Relaxed point defects in AgSbSiO5 (Pnna)

Each is one defect in a periodic cell, named by the atoms that it adds and removes. Nearby atoms may have rearranged, and its site needn't be the most stable one. Unless it was free, the lattice is the bulk crystal's, which may come from another functional.

Ag in place of one O atom (Ag17O79Sb16Si16, charge +2, atomic moments summing to 0.8 μB), loosely relaxed in r2SCAN:
128
Lattice="0 10.7609 -6.2761 0 10.7609 6.2761 12.7549 0 0" pbc="T T T"
Sb 6.386 10.732 -6.252
Si 9.574 10.73 -5.811
O 1.919 10.828 -5.786
O 4.49 10.598 -5.747
O 12.62 9.402 -4.894
O 9.625 12.063 -4.867
O 12.426 12.091 -4.874
O 6.599 12.157 -4.907
O 6.685 9.435 -4.8
O 9.487 9.46 -4.777
Si 0.841 8.113 -4.654
Si 5.589 13.422 -4.68
O 1.925 8.329 -3.472
Ag 4.642 9.643 -3.382
O 4.607 13.19 -3.422
Sb 6.362 5.388 -3.084
Sb 12.739 5.413 -3.105
Sb 6.418 16.125 -3.144
Ag 0.197 10.992 -3.04
Ag 8.036 11.715 -2.96
O 10.791 13.259 -2.88
O 8.185 8.343 -2.769
Ag 10.296 9.76 -2.652
O 10.825 15.907 -2.673
O 8.321 15.973 -2.686
Si 3.192 5.332 -2.602
Si 3.245 16.132 -2.641
O 8.251 5.363 -2.51
O 10.844 5.529 -2.515
O 0.234 3.891 -1.914
Si 11.182 14.423 -1.851
O 0.036 14.728 -1.875
O 6.153 6.823 -1.754
O 0.251 17.406 -1.77
O 6.22 17.566 -1.826
O 3.251 4.01 -1.65
O 6.144 14.855 -1.656
O 3.092 17.415 -1.653
O 6.052 4.097 -1.628
O 0.395 6.607 -1.608
O 3.169 6.623 -1.599
Sb 1.778 8.02 -1.558
O 3.31 14.834 -1.623
Sb 1.67 18.817 -1.56
Si 7.218 18.827 -1.554
Sb 4.706 2.655 -1.53
Si 7.186 8.062 -1.52
O 0.311 9.369 -1.491
Ag 1.345 13.04 -1.476
Sb 4.778 13.445 -1.531
O 3.144 9.473 -1.446
O 6.124 12.035 -1.411
O 6.169 9.311 -1.275
O 3.326 12.079 -1.331
O 10.85 10.575 -0.611
O 10.96 2.891 -0.491
O 8.298 10.816 -0.548
Si 3.258 10.719 -0.41
O 10.513 14.28 -0.421
Ag 8.034 4.305 -0.282
Ag 11.021 6.479 -0.281
O 8.246 7.823 -0.309
O 8.199 18.528 -0.314
Sb 0.043 10.799 -0.09
Ag 8.024 15.01 -0.116
Sb 6.417 10.738 0.039
Ag 11.35 17.104 0.014
Ag 1.676 3.957 0.147
Ag 4.749 6.321 0.246
Ag 4.786 17.394 0.194
O 1.735 18.453 0.344
O 4.555 2.904 0.378
O 1.813 7.907 0.361
Si 9.599 10.779 0.417
O 4.647 13.758 0.381
O 4.53 10.625 0.586
O 1.979 10.871 0.6
Ag 2.609 15.406 0.567
O 12.512 12.515 0.835
O 9.714 12.148 1.265
Sb 11.016 2.703 1.426
O 12.558 9.49 1.351
O 6.663 12.192 1.353
Sb 11.007 13.608 1.446
O 9.641 4.145 1.458
O 6.728 9.478 1.522
O 9.506 9.557 1.508
O 12.452 4.112 1.593
Sb 8.135 8.097 1.603
Si 0.779 8.189 1.563
Si 5.647 13.443 1.622
O 12.278 15.101 1.589
Sb 8.075 18.797 1.586
O 6.777 6.658 1.692
O 9.618 6.752 1.748
O 6.644 17.433 1.722
O 9.482 17.411 1.729
O 6.597 3.931 1.8
O 12.529 6.888 1.751
O 6.638 14.699 1.895
O 9.53 14.794 1.915
O 12.519 17.711 1.981
Si 9.523 5.351 2.54
O 2 5.185 2.6
O 4.519 5.495 2.649
Ag 2.461 11.528 2.719
O 1.914 16.038 2.652
O 4.462 16.193 2.664
O 1.792 8.333 2.809
O 4.609 13.143 2.824
Si 9.543 16.166 2.788
Sb 0.134 5.429 2.982
Ag 4.69 9.572 2.952
Ag 7.999 11.539 3.322
O 11.159 12.976 3.283
O 8.254 8.365 3.514
Ag 10.665 10.015 3.503
Si 12.022 13.363 4.585
O 0.266 9.402 4.837
O 3.128 9.395 4.832
O 3.324 11.986 4.795
O 6.122 12.048 4.862
O 0.304 12.169 4.944
O 6.176 9.301 4.953
O 10.869 10.625 5.76
Si 3.209 10.707 5.815
O 8.289 10.791 5.753
Sb 0.047 10.747 6.23

Ag in place of one Sb atom (Ag17O80Sb15Si16, charge -4), loosely relaxed in r2SCAN:
128
Lattice="0 10.7609 -6.2761 0 10.7609 6.2761 12.7549 0 0" pbc="T T T"
Si 9.635 10.734 -5.978
O 4.547 10.598 -5.764
O 2.162 10.931 -5.336
O 9.521 9.431 -4.964
O 6.706 9.47 -4.857
O 9.813 11.967 -4.913
O 6.642 12.19 -4.931
O 0.012 12.633 -4.846
Si 5.624 13.42 -4.662
Si 0.86 8.095 -4.561
O 12.596 9.311 -4.453
Ag 3.749 10.17 -3.554
O 1.987 8.163 -3.366
O 4.613 13.162 -3.436
Ag 1.11 11.269 -3.348
Sb 6.37 5.385 -3.138
Sb 12.745 5.385 -3.135
Sb 12.752 16.141 -3.135
Ag 11.009 9.772 -2.925
Ag 8.595 11.59 -2.886
O 10.833 13.104 -2.876
O 8.171 8.397 -2.837
O 8.287 5.279 -2.723
O 10.828 5.539 -2.738
O 8.278 16.046 -2.644
Si 3.177 16.157 -2.644
O 10.838 16.208 -2.629
Si 3.18 5.328 -2.548
O 0.226 14.508 -2.086
O 0.073 4.019 -1.763
O 6.179 6.834 -1.834
O 6.14 17.591 -1.846
O 6.098 4.098 -1.657
O 0.267 6.705 -1.673
Si 11.904 13.375 -1.704
O 6.074 14.869 -1.66
O 3.268 3.999 -1.616
Si 7.163 8.113 -1.602
O 3.266 14.857 -1.65
O 3.201 17.476 -1.642
Sb 4.702 2.667 -1.524
O 3.115 6.576 -1.483
Sb 1.729 8.004 -1.46
Sb 4.668 13.457 -1.527
O 0.572 17.05 -1.502
Sb 1.659 18.754 -1.467
O 0.377 9.442 -1.373
O 3.3 12.03 -1.42
O 0.155 12.12 -1.388
O 6.071 12.083 -1.402
O 6.148 9.346 -1.323
O 3.122 9.425 -1.329
O 10.857 10.592 -0.558
O 8.291 10.871 -0.594
O 10.861 2.901 -0.459
O 8.183 7.798 -0.388
Si 3.198 10.77 -0.408
O 10.965 13.743 -0.447
O 8.138 18.555 -0.393
Ag 8.02 15.118 -0.258
Ag 8.074 4.14 -0.248
Ag 11.151 18.662 -0.117
Ag 11.37 6.156 -0.036
Sb 0.002 10.765 0.009
Sb 6.378 10.764 0.005
Ag 1.378 15.374 0.044
Ag 1.603 2.873 0.101
Ag 4.687 17.381 0.242
Ag 4.732 6.41 0.251
O 4.613 2.958 0.391
Si 9.561 10.747 0.417
O 4.566 13.719 0.384
O 1.776 7.774 0.451
O 1.883 18.613 0.462
O 4.467 10.649 0.605
O 1.904 10.941 0.567
O 9.631 12.087 1.347
O 6.606 12.182 1.334
O 6.698 9.444 1.409
O 12.61 9.412 1.412
O 9.469 9.474 1.412
O 12.374 12.09 1.385
Sb 11.099 2.76 1.469
O 12.179 4.469 1.509
Sb 8.092 8.057 1.525
Sb 11.016 13.523 1.464
O 9.622 14.943 1.485
Sb 8.05 18.854 1.522
O 9.485 6.644 1.635
Si 5.584 13.413 1.601
O 9.474 17.517 1.616
O 9.552 4.027 1.653
O 6.674 6.657 1.654
Si 0.852 8.147 1.716
O 12.472 14.826 1.678
O 6.642 17.434 1.658
O 6.61 3.937 1.837
O 6.561 14.698 1.831
O 12.663 17.515 1.773
O 12.525 7.017 2.098
O 1.91 5.31 2.631
Si 9.574 5.354 2.644
O 4.471 5.473 2.642
Si 9.559 16.192 2.55
O 1.909 15.986 2.743
O 4.452 16.244 2.725
O 4.573 13.131 2.835
O 1.941 8.4 2.878
Ag 4.155 9.915 2.889
Ag 1.767 11.774 2.921
Sb 6.376 5.383 3.135
Ag 11.561 10.224 3.346
O 8.161 8.338 3.432
O 10.744 13.378 3.371
Ag 8.979 11.445 3.579
O 0.144 12.224 4.41
Si 11.881 13.434 4.558
Si 7.139 8.099 4.653
O 12.746 8.881 4.817
O 6.068 12.068 4.84
O 6.137 9.345 4.909
O 2.948 9.543 4.927
O 3.237 12.082 4.961
O 10.639 10.592 5.369
O 8.236 10.929 5.75
Si 3.138 10.782 5.984
Ag 0.058 10.766 6.235
Sb 6.388 10.767 6.266

Ag in place of one Sb atom (Ag17O80Sb15Si16, charge -3, atomic moments summing to 1 μB), loosely relaxed in r2SCAN:
128
Lattice="0 10.7609 -6.2761 0 10.7609 6.2761 12.7549 0 0" pbc="T T T"
Si 9.618 10.737 -5.924
O 4.52 10.63 -5.74
O 2.048 10.885 -5.498
O 12.695 12.453 -4.977
O 9.508 9.431 -4.926
O 9.759 11.977 -4.864
O 6.647 12.196 -4.943
O 6.697 9.486 -4.841
Si 5.624 13.43 -4.678
Si 0.87 8.087 -4.561
O 12.594 9.295 -4.44
Ag 3.884 10.075 -3.555
O 4.617 13.161 -3.452
O 2.002 8.171 -3.376
Ag 1.199 11.225 -3.351
Sb 6.371 5.384 -3.139
Sb 12.747 5.383 -3.134
Sb 12.749 16.146 -3.134
Ag 10.986 9.724 -2.891
Ag 8.419 11.525 -2.912
O 10.926 13.126 -2.882
O 8.161 8.393 -2.828
O 8.289 5.281 -2.714
O 10.831 5.548 -2.733
O 10.84 16.209 -2.65
Si 3.183 5.328 -2.554
O 8.276 16.036 -2.646
Si 3.181 16.154 -2.637
O 0.245 14.584 -1.98
O 6.176 6.822 -1.822
O 6.144 17.58 -1.824
O 0.054 4.035 -1.738
O 6.108 4.089 -1.668
O 0.268 6.718 -1.689
Si 11.947 13.399 -1.67
O 3.278 14.852 -1.652
O 6.079 14.858 -1.675
O 3.273 3.997 -1.621
Si 7.154 8.106 -1.591
O 3.166 17.458 -1.621
Sb 4.714 2.668 -1.54
O 3.112 6.576 -1.492
Sb 1.734 8.012 -1.469
Sb 4.674 13.447 -1.543
O 0.455 17.204 -1.542
Sb 1.677 18.791 -1.466
O 3.132 9.432 -1.352
O 0.389 9.463 -1.396
O 3.302 12.025 -1.44
O 0.191 12.136 -1.378
O 6.083 12.073 -1.421
O 6.141 9.343 -1.322
O 10.859 10.6 -0.553
O 8.292 10.86 -0.588
O 10.852 2.893 -0.452
O 8.173 7.804 -0.376
Si 3.199 10.772 -0.418
O 10.962 13.72 -0.437
O 8.144 18.568 -0.38
Ag 8.087 4.241 -0.25
Ag 8.03 15.128 -0.264
Ag 11.339 6.048 -0.063
Ag 11.171 18.546 -0.11
Sb 0.005 10.766 0.008
Sb 6.379 10.766 0.002
Ag 1.592 2.985 0.093
Ag 1.399 15.5 0.072
Ag 4.674 17.277 0.245
Ag 4.721 6.404 0.257
O 4.609 2.943 0.374
O 1.781 7.795 0.441
Si 9.563 10.744 0.424
O 4.579 13.713 0.368
O 1.892 18.622 0.458
O 4.47 10.661 0.596
O 1.907 10.93 0.562
O 6.619 12.188 1.327
O 12.579 9.401 1.401
O 6.689 9.456 1.421
O 9.47 9.475 1.428
O 9.626 12.078 1.368
O 12.368 12.07 1.407
Sb 11.085 2.728 1.47
O 12.286 4.329 1.549
Sb 8.085 8.066 1.537
Sb 11.015 13.512 1.475
O 9.628 14.938 1.498
Sb 8.041 18.853 1.531
O 9.58 4.04 1.639
O 9.47 6.645 1.633
Si 5.597 13.421 1.585
O 9.472 17.516 1.619
O 6.665 6.671 1.666
Si 0.812 8.127 1.683
O 12.472 14.813 1.696
O 6.637 17.442 1.667
O 12.686 17.493 1.748
O 6.601 3.954 1.813
O 6.568 14.711 1.816
O 12.5 6.956 2
Si 9.566 5.357 2.637
O 4.468 5.487 2.644
Si 9.56 16.19 2.556
O 1.902 5.316 2.656
O 1.909 15.975 2.74
O 4.453 16.243 2.716
O 4.59 13.133 2.821
O 1.855 8.379 2.883
Ag 4.327 9.974 2.905
Ag 1.771 11.806 2.897
Sb 6.373 5.386 3.135
O 8.154 8.34 3.444
Ag 11.476 10.257 3.354
O 10.738 13.359 3.382
Ag 8.82 11.543 3.564
O 0.152 12.232 4.43
Si 11.876 13.436 4.564
Si 7.137 8.093 4.667
O 6.078 12.051 4.831
O 6.131 9.342 4.925
O 3.018 9.526 4.874
O 3.259 12.075 4.914
O 0.079 9.086 4.959
O 10.731 10.628 5.505
O 8.257 10.902 5.732
Si 3.155 10.777 5.924
Ag 0.015 10.767 6.268
Sb 6.388 10.766 6.27

Si in place of one O atom (Ag16O79Sb16Si17, charge +2), loosely relaxed in r2SCAN:
128
Lattice="0 10.7609 -6.2761 0 10.7609 6.2761 12.7549 0 0" pbc="T T T"
O 4.416 10.623 -5.828
O 1.845 10.753 -5.827
Si 9.533 10.844 -5.816
O 12.441 9.227 -5.07
O 6.583 9.41 -4.864
O 6.556 12.135 -4.931
O 9.663 12.204 -4.923
O 12.435 11.952 -4.79
O 9.421 9.595 -4.746
Sb 8.062 8.135 -4.611
Sb 11.168 13.474 -4.645
O 1.779 8.364 -3.643
O 4.588 13.26 -3.49
Ag 4.659 9.746 -3.395
Ag 1.705 11.913 -3.416
Sb 0.065 5.403 -3.139
Sb 6.431 5.356 -3.06
Ag 11.092 9.701 -3.013
Ag 8.07 11.675 -2.942
Si 3.294 16.181 -2.76
O 10.931 16.438 -2.781
Si 3.246 5.445 -2.691
O 8.037 8.556 -2.743
O 10.826 13.181 -2.721
O 8.392 16.029 -2.712
O 8.325 5.255 -2.466
O 10.937 5.412 -2.548
O 0.384 3.765 -2.187
O 3.163 6.808 -1.808
O 6.162 6.796 -1.761
O 3.117 17.515 -1.845
O 6.286 17.513 -1.794
O 6.103 4.04 -1.656
O 0.401 6.664 -1.707
Sb 1.708 8.162 -1.715
O 6.185 14.828 -1.71
O 3.374 14.968 -1.658
O 3.31 4.184 -1.641
O 0.233 9.515 -1.56
O 3.027 9.647 -1.635
Sb 4.722 13.484 -1.586
Si 7.237 18.817 -1.553
Si 7.087 8.118 -1.521
O 6.029 12.023 -1.46
Si 11.877 13.432 -1.546
O 3.219 12.205 -1.446
O 0.178 12.255 -1.321
O 12.682 14.889 -1.27
O 5.987 9.28 -1.218
O 8.198 10.845 -0.517
O 10.782 10.8 -0.524
Si 3.124 10.855 -0.526
Ag 10.165 17.3 -0.471
Ag 10.967 6.267 -0.287
O 8.146 7.893 -0.337
O 8.243 18.563 -0.278
O 11.408 3.2 -0.232
Ag 8.241 4.403 -0.218
O 10.875 13.853 -0.228
Ag 8.042 15.202 -0.151
Sb 6.294 10.755 0.024
Sb 12.691 10.762 -0.047
Si 11.649 15.498 -0.025
Ag 5.163 16.782 0.13
Ag 4.698 6.537 0.224
O 1.89 7.977 0.197
O 1.622 18.356 0.151
O 4.58 2.938 0.335
O 4.642 13.849 0.328
Ag 2.527 4.573 0.429
Ag 2.619 15.495 0.441
O 4.378 10.698 0.502
Si 9.487 10.766 0.455
O 1.827 10.928 0.468
O 12.457 9.277 1.195
O 6.541 12.195 1.333
Si 0.789 8.069 1.367
Si 0.734 18.773 1.449
O 12.661 6.704 1.499
O 6.661 9.515 1.53
O 9.486 9.494 1.473
O 12.344 12.041 1.469
O 9.474 12.055 1.489
O 12.269 14.932 1.489
Si 5.618 2.689 1.554
O 9.815 4.158 1.57
O 9.486 6.721 1.554
Sb 8.074 8.103 1.569
Si 5.593 13.487 1.59
O 6.678 3.917 1.749
O 6.706 6.703 1.685
Sb 10.897 13.322 1.758
O 9.64 14.877 1.785
O 6.781 17.396 1.76
O 12.524 17.518 1.808
O 6.656 14.697 1.86
O 9.498 17.572 1.973
O 12.654 3.859 2.231
O 2.084 5.203 2.464
Si 9.657 5.449 2.555
O 4.607 5.497 2.583
O 1.737 8.38 2.646
O 1.973 16.042 2.551
O 4.544 16.215 2.612
Ag 1.827 11.766 2.823
O 4.527 13.235 2.78
Si 9.592 16.18 2.806
Ag 4.669 9.712 2.909
Sb 6.493 5.346 3.089
Sb 0.141 5.591 3.133
Ag 11.021 9.577 3.316
Ag 7.894 11.531 3.335
O 8.266 8.32 3.502
O 10.879 13.156 3.651
Sb 1.697 8.097 4.552
O 0.175 9.351 4.74
O 3.042 9.517 4.685
Si 12.104 13.434 4.703
Sb 4.668 13.455 4.695
O 5.998 11.994 4.787
O 3.204 12.111 4.801
O 6.194 9.282 4.93
O 0.242 12.09 4.882
O 10.8 10.669 5.731
Si 3.135 10.776 5.744
O 8.234 10.872 5.764
Sb 12.698 10.701 6.23
Sb 6.326 10.734 6.259

Si in place of one O atom (Ag16O79Sb16Si17, charge +4), loosely relaxed in r2SCAN:
128
Lattice="0 10.7609 -6.2761 0 10.7609 6.2761 12.7549 0 0" pbc="T T T"
Sb 6.425 10.793 -6.25
Si 9.594 10.702 -5.832
O 1.913 10.797 -5.77
O 4.535 10.796 -5.632
O 6.687 12.272 -4.975
O 12.562 9.364 -4.929
O 12.491 12.097 -4.939
O 9.529 9.422 -4.814
O 6.73 9.509 -4.796
O 9.689 11.982 -4.817
Sb 8.078 8.082 -4.674
Si 0.856 8.165 -4.72
O 4.595 13.22 -3.507
O 1.799 8.288 -3.443
Ag 4.679 9.894 -3.308
Ag 1.623 11.455 -3.275
Sb 6.377 5.392 -3.107
Ag 8.066 11.68 -2.973
Sb 0.034 5.384 -2.937
O 11.064 13.308 -2.927
O 8.195 8.362 -2.769
Ag 10.632 9.907 -2.779
Si 3.106 16.065 -2.754
O 10.885 16.229 -2.834
O 8.315 16.055 -2.689
O 8.289 5.23 -2.621
Si 3.201 5.399 -2.629
O 10.845 5.461 -2.636
O 0.232 14.859 -1.866
O 0.278 3.842 -1.847
O 6.164 6.812 -1.781
O 2.644 17.32 -1.811
O 6.174 17.591 -1.802
O 3.294 4.065 -1.699
O 6.11 4.067 -1.691
O 0.235 6.765 -1.655
Si 12.016 13.523 -1.65
O 3.272 14.859 -1.66
O 6.068 14.892 -1.677
O 3.049 6.648 -1.594
Si 7.145 8.096 -1.566
Sb 4.689 13.431 -1.604
Sb 1.697 8.091 -1.48
O 0.377 9.552 -1.457
O 3.296 12.026 -1.502
O 6.112 12.078 -1.48
O 3.132 9.433 -1.378
O 0.24 12.263 -1.362
O 6.126 9.344 -1.328
Ag 10.071 17.146 -0.726
Ag 10.153 6.326 -0.604
O 8.297 10.816 -0.582
O 10.891 2.817 -0.492
O 10.878 10.672 -0.548
Si 3.216 10.779 -0.445
O 10.968 13.84 -0.444
Ag 8.08 4.129 -0.302
O 8.173 7.843 -0.342
Ag 8.017 14.918 -0.259
O 8.213 18.522 -0.337
Sb 0.03 10.817 -0.004
Sb 6.398 10.786 -0.021
Ag 5.157 16.616 0.126
Ag 4.678 6.41 0.232
O 4.596 2.981 0.32
Ag 2.244 4.249 0.311
O 4.572 13.755 0.322
O 1.722 18.483 0.257
O 1.672 7.719 0.442
Si 9.567 10.721 0.417
O 4.507 10.725 0.538
O 1.927 10.928 0.543
Ag 2.57 15.348 0.499
Si 12.092 16.522 0.484
O 12.373 4.152 1.317
O 6.648 12.247 1.278
Sb 11.032 2.652 1.423
O 12.561 9.425 1.4
O 9.515 9.454 1.449
O 9.598 12.04 1.393
O 12.472 12.2 1.365
Sb 10.959 13.417 1.441
Si 5.619 2.725 1.548
O 9.602 4.034 1.534
O 6.733 9.55 1.48
O 12.277 15.197 1.532
O 9.461 6.667 1.571
Sb 8.06 8.096 1.574
Si 5.595 13.456 1.556
O 9.612 14.854 1.587
O 6.638 6.742 1.699
Si 0.898 8.269 1.743
O 6.709 17.444 1.724
O 9.499 17.439 1.707
O 12.598 17.551 1.75
O 6.585 4.016 1.786
O 6.555 14.759 1.783
O 1.904 5.03 2.441
Si 9.539 5.337 2.514
O 0.098 7.107 2.629
O 1.889 16.029 2.644
Si 9.538 16.108 2.644
O 4.466 16.277 2.648
O 4.44 5.558 2.655
Sb 12.739 5.203 2.84
O 2.06 8.769 2.797
O 4.587 13.148 2.778
Ag 4.786 9.978 2.934
Ag 1.908 11.661 2.876
Sb 6.37 5.417 3.12
Ag 8.039 11.586 3.305
O 10.987 13.29 3.336
Ag 10.71 9.826 3.44
O 8.228 8.336 3.496
Si 11.973 13.362 4.606
Si 7.184 8.094 4.713
Sb 1.928 8.321 4.683
Sb 4.718 13.44 4.687
O 0.309 9.356 4.821
O 6.087 12.025 4.806
O 0.19 12.065 4.787
O 3.272 12.084 4.853
O 6.194 9.348 4.982
O 3.391 9.492 4.976
O 10.866 10.556 5.708
O 8.316 10.832 5.736
Si 3.276 10.847 5.911
Sb 0.009 10.744 6.232

Si in place of one O atom (Ag16O79Sb16Si17, charge +6), loosely relaxed in r2SCAN:
128
Lattice="0 10.7609 -6.2761 0 10.7609 6.2761 12.7549 0 0" pbc="T T T"
Sb 6.429 10.833 -6.216
O 1.897 10.457 -5.92
O 4.495 10.644 -5.777
Si 9.646 10.788 -5.669
O 12.425 9.202 -5.063
O 12.741 12.085 -4.924
O 6.685 9.488 -4.801
O 6.512 12.238 -4.84
Sb 8.071 8.09 -4.693
O 9.486 9.484 -4.703
O 9.993 11.976 -4.534
O 1.713 8.163 -3.67
O 4.471 13.354 -3.458
Ag 4.696 9.733 -3.403
Ag 1.77 11.939 -3.333
Sb 6.324 16.201 -3.093
Ag 7.968 11.638 -2.972
Sb 12.712 5.294 -2.869
O 12.144 14.125 -2.924
O 8.205 8.283 -2.781
O 8.249 5.262 -2.699
O 10.935 16.481 -2.694
Si 3.197 5.422 -2.641
O 10.786 5.394 -2.606
Ag 10.449 9.795 -2.621
O 8.302 16.019 -2.622
Si 3.111 16.139 -2.51
O 6.088 6.822 -1.881
O 0.254 3.746 -1.804
O 6.215 17.666 -1.787
O 3.267 4.105 -1.701
O 6.045 4.12 -1.733
O 3.061 6.741 -1.719
O 0.209 6.792 -1.728
Sb 1.676 8.154 -1.676
Sb 4.687 2.726 -1.558
Si 7.117 8.055 -1.605
O 3.106 9.509 -1.616
O 0.357 9.633 -1.578
Sb 4.69 13.462 -1.554
O 6.029 14.933 -1.612
O 3.295 12.068 -1.528
O 6.124 12.125 -1.454
O 3.227 14.881 -1.477
O 3.069 17.467 -1.509
O 6.159 9.345 -1.383
Si 12.312 13.863 -1.306
O 0.401 12.497 -1.219
O 0.2 15.41 -0.864
Ag 10.17 6.287 -0.581
O 10.906 10.74 -0.567
O 8.309 10.808 -0.596
Ag 9.983 17.007 -0.611
O 10.905 2.679 -0.455
Si 3.227 10.761 -0.548
O 10.929 13.782 -0.481
O 8.095 7.703 -0.358
O 8.266 18.652 -0.346
Ag 7.956 14.89 -0.221
Ag 7.642 4.816 -0.126
Sb 6.404 10.764 -0.053
Sb 0.072 10.862 -0.063
O 1.087 17.814 0.093
Ag 1.983 3.49 0.238
Ag 4.629 6.682 0.219
O 1.79 7.898 0.242
Ag 4.905 17.214 0.158
O 4.527 3.031 0.356
O 4.504 10.635 0.438
Si 9.584 10.702 0.403
O 4.522 13.672 0.382
O 1.962 10.908 0.476
Si 0.326 16.215 0.558
Ag 2.71 15.156 0.718
O 12.582 4.152 1.023
O 9.544 9.368 1.344
O 12.604 9.454 1.324
O 6.601 12.169 1.318
Sb 11.279 2.662 1.413
O 6.727 9.496 1.422
O 9.594 11.998 1.41
O 12.481 12.169 1.379
Sb 10.955 13.378 1.444
Si 0.776 8.13 1.46
Sb 8.053 8.062 1.548
Si 0.593 18.711 1.5
Si 5.526 2.765 1.606
O 9.38 6.543 1.559
Si 5.571 13.394 1.597
O 9.666 14.854 1.556
O 12.505 14.99 1.604
O 6.684 17.438 1.63
O 9.491 17.427 1.631
O 6.595 6.719 1.716
O 12.457 6.914 1.696
O 6.553 4.019 1.846
O 9.924 3.991 1.844
O 6.546 14.685 1.791
O 12.419 17.315 1.752
Sb 12.593 5.241 2.588
Si 9.528 16.112 2.6
O 4.415 16.243 2.559
Si 9.568 5.357 2.657
O 1.797 8.119 2.735
Ag 1.956 11.931 2.739
O 1.846 16.018 2.656
O 4.363 5.532 2.766
O 4.546 13.091 2.819
Ag 4.958 9.996 2.915
O 1.697 5.249 2.951
Sb 6.344 16.149 3.08
Ag 10.991 9.589 3.262
O 10.952 13.245 3.341
O 8.294 8.314 3.45
Ag 8.008 11.864 3.376
Sb 1.896 8.23 4.601
O 3.285 9.548 4.64
Si 11.943 13.254 4.597
Si 7.256 8.154 4.684
O 0.246 9.208 4.783
O 0.189 11.969 4.762
O 6.321 9.458 4.919
O 6.074 12.099 4.873
O 3.186 12.161 4.923
O 10.854 10.597 5.8
Si 3.247 10.781 5.774
O 8.345 11.084 5.975
Sb 12.749 10.652 6.208

Si in place of one O atom (Ag16O79Sb16Si17, charge -2), loosely relaxed in r2SCAN:
128
Lattice="0 10.7609 -6.2761 0 10.7609 6.2761 12.7549 0 0" pbc="T T T"
Sb 0.012 10.708 -6.237
O 4.632 10.57 -5.981
Si 9.594 10.791 -5.817
Si 2.043 11.941 -5.374
O 6.66 12.161 -4.984
O 12.465 9.164 -4.934
O 6.801 9.504 -4.915
O 9.404 12.154 -4.942
O 9.531 9.524 -4.791
Sb 8.141 8.126 -4.698
Sb 10.917 13.396 -4.686
O 11.974 11.789 -4.633
Ag 3.034 10.218 -3.853
O 4.67 13.171 -3.481
O 1.755 8.216 -3.425
Sb 12.742 16.076 -3.165
Sb 0.086 5.29 -3.08
Sb 6.472 5.427 -3.113
Ag 1.598 12.344 -3.073
Ag 11.269 10.077 -3.006
Ag 7.782 11.277 -3.022
O 8.128 8.48 -2.787
O 10.763 13.231 -2.746
Si 3.174 16.14 -2.683
O 8.279 16.051 -2.674
Si 3.281 5.375 -2.604
O 8.38 5.35 -2.593
O 10.927 5.474 -2.583
O 10.833 16.239 -2.64
O 0.2 14.596 -1.873
O 0.232 3.827 -1.789
O 6.229 6.822 -1.764
O 6.195 17.551 -1.822
O 6.228 4.106 -1.679
O 3.279 14.828 -1.705
O 6.099 14.876 -1.743
O 3.101 17.412 -1.662
O 3.42 4.081 -1.628
O 0.348 6.588 -1.623
O 3.151 6.677 -1.61
Si 11.848 13.429 -1.576
Sb 4.726 13.462 -1.573
O 0.318 17.281 -1.631
Si 7.24 18.789 -1.586
Sb 1.689 8.032 -1.497
Si 7.167 8.132 -1.538
Sb 1.653 18.769 -1.525
O 0.257 9.4 -1.375
O 3.031 9.503 -1.425
O 6.064 12.04 -1.404
O 3.285 12.145 -1.274
O 0.091 12.159 -1.3
O 6.104 9.309 -1.213
O 10.808 10.651 -0.485
O 8.243 10.837 -0.483
Si 3.162 10.772 -0.405
O 10.979 2.886 -0.336
Ag 8.209 4.3 -0.295
O 8.231 7.877 -0.34
O 10.927 13.805 -0.32
O 8.224 18.466 -0.335
Ag 10.982 6.234 -0.249
Ag 8.159 15.52 -0.238
Ag 11.034 17.251 -0.247
Sb 12.7 10.713 0.05
Sb 6.346 10.759 0.061
Ag 1.574 15.205 0.126
Ag 4.906 16.761 0.136
Ag 1.656 3.439 0.25
Ag 4.673 6.55 0.236
O 4.663 2.819 0.28
O 4.738 13.939 0.304
O 1.81 7.799 0.405
O 1.809 18.507 0.389
Si 9.528 10.794 0.496
O 4.439 10.634 0.601
O 1.851 10.886 0.563
O 6.617 12.227 1.329
O 12.509 9.294 1.392
O 9.581 12.135 1.436
Si 5.655 2.649 1.538
O 6.694 9.495 1.536
O 9.48 9.538 1.544
O 12.344 12.009 1.48
Si 5.726 13.565 1.523
O 9.611 4.132 1.598
O 9.508 6.691 1.618
Si 0.757 8.026 1.609
Sb 8.1 8.101 1.571
Sb 11.035 13.486 1.568
O 9.722 14.989 1.616
Si 0.752 18.727 1.593
O 6.592 3.972 1.727
O 12.355 4.01 1.703
O 6.678 6.709 1.651
O 12.544 14.75 1.736
O 6.783 17.456 1.704
O 9.595 17.553 1.749
O 12.509 6.76 1.803
O 6.77 14.789 1.79
O 12.582 17.408 1.804
O 1.885 5.237 2.625
Si 9.567 5.406 2.625
O 4.458 5.514 2.599
O 4.691 13.398 2.728
O 1.989 15.982 2.697
Si 9.656 16.216 2.687
O 4.561 16.296 2.672
O 1.757 8.271 2.842
Ag 4.645 9.873 2.969
Ag 1.645 11.562 2.973
Sb 6.373 5.386 3.072
Ag 10.991 9.853 3.44
Ag 8.349 11.881 3.446
O 8.293 8.221 3.484
O 10.781 13.317 3.475
O 3.608 11.895 4.437
O 0.003 11.995 4.639
Sb 4.837 13.453 4.638
O 6.31 12.129 4.747
Si 11.905 13.362 4.655
O 6.278 9.323 4.829
O 2.978 9.483 4.812
O 0.174 9.276 4.873
O 8.383 10.777 5.642
Si 3.304 10.838 5.676
O 10.871 10.609 5.756
Sb 6.496 10.76 6.171
